Relaxed crystal structures

LaB3O6 (Pca21), relaxed in HSE06:
{"group": "Pca2_1", "cell": {"a": 18.487, "b": 4.487, "c": 4.298}, "sites": [["La", "4a", 0.1589, 0.1906, 0.39], ["B", "4a", 0.0733, 0.6753, 0.8698], ["B", "4a", -0.0017, 0.1768, 0.8434], ["B", "4a", 0.2129, 0.6395, 0.8877], ["O", "4a", 0.1443, 0.7612, 0.7611], ["O", "4a", 0.0596, 0.3643, 0.7988], ["O", "4a", 0.0679, 0.7363, 0.2017], ["O", "4a", 0.0174, 0.8745, 0.6977], ["O", "4a", 0.2094, 0.3202, 0.8836], ["O", "4a", 0.2248, 0.7483, 0.2043]]}

LaB3O6 (Cc), relaxed in HSE06:
{"group": "Cc", "cell": {"a": 8.873, "b": 4.514, "c": 8.868, "beta": 102.3}, "sites": [["La", "4a", 0, 0.5571, 0], ["B", "4a", 0.1012, 0.9154, 0.3159], ["B", "4a", 0.2287, 0.9412, 0.6127], ["B", "4a", 0.3074, 0.4382, 0.7423], ["O", "4a", 0.0886, 0.046, 0.1658], ["O", "4a", 0.1556, 0.6051, 0.298], ["O", "4a", 0.2052, 0.0522, 0.4497], ["O", "4a", 0.2786, 0.6342, 0.6095], ["O", "4a", 0.3483, 0.1326, 0.7027], ["O", "4a", 0.443, 0.5569, 0.8555]]}

LaB3O6 (Cc), relaxed in HSE06:
{"group": "Cc", "cell": {"a": 4.696, "b": 18.51, "c": 4.346, "beta": 93.67}, "sites": [["La", "4a", 0, 0.9101, 0], ["B", "4a", 0.4605, 0.0367, 0.0084], ["B", "4a", 0.5085, 0.1749, -0.0194], ["B", "4a", 1.1208, 0.2569, 0.0025], ["O", "4a", 0.5662, 0.9749, 0.8296], ["O", "4a", 0.152, 0.0406, -0.0091], ["O", "4a", 0.5868, 0.1035, -0.1124], ["O", "4a", 0.1954, 0.1873, -0.081], ["O", "4a", 0.6454, 0.2315, 0.8134], ["O", "4a", 1.0954, 0.3165, 0.8135]]}

YB3O6 (Cc), no spin, relaxed in HSE06:
{"group": "Cc", "cell": {"a": 4.417, "b": 18.156, "c": 4.283, "beta": 103.68}, "sites": [["Y", "4a", 0, 0.9116, 0], ["B", "4a", 0.4375, 0.0368, 0.0754], ["B", "4a", 0.483, 0.1758, 0.0561], ["B", "4a", 1.0155, 0.2502, 0.0396], ["O", "4a", 0.546, 0.9712, 0.9247], ["O", "4a", 0.1078, 0.0392, -0.0036], ["O", "4a", 0.5761, 0.1043, -0.0248], ["O", "4a", 0.149, 0.1847, -0.05], ["O", "4a", 0.6415, 0.2382, 0.9055], ["O", "4a", 1.0845, 0.317, 0.8997]]}

LaSiBO5 (Pc), relaxed in HSE06:
{"group": "Pn", "cell": {"a": 7.352, "b": 5.717, "c": 4.502, "beta": 86.9}, "sites": [["La", "2a", 0, 0.5008, 0.38], ["Si", "2a", 0.1606, 0.9811, 0.9479], ["B", "2a", 0.8172, 0.8268, 0.9228], ["O", "2a", 0.9571, -0.0087, 0.8285], ["O", "2a", 0.2261, 0.7143, 0.939], ["O", "2a", 0.1473, 1.1017, 0.2805], ["O", "2a", 0.8546, 0.5836, 0.861], ["O", "2a", 0.7839, 0.8323, 0.2521]]}

AcSiBO5 (Pc), no spin, relaxed in HSE06:
{"group": "Pn", "cell": {"a": 7.702, "b": 5.507, "c": 4.506, "beta": 89.39}, "sites": [["Ac", "2a", 0, 0.5009, 0.38], ["Si", "2a", 0.1528, 0.9647, 0.9151], ["B", "2a", 0.8137, 0.8531, 0.904], ["O", "2a", 0.9547, 0.0172, 0.8103], ["O", "2a", 0.1977, 0.6828, 0.8772], ["O", "2a", 0.1527, 1.0572, 0.2619], ["O", "2a", 0.8415, 0.6019, 0.8427], ["O", "2a", 0.7852, 0.8603, 0.233]]}
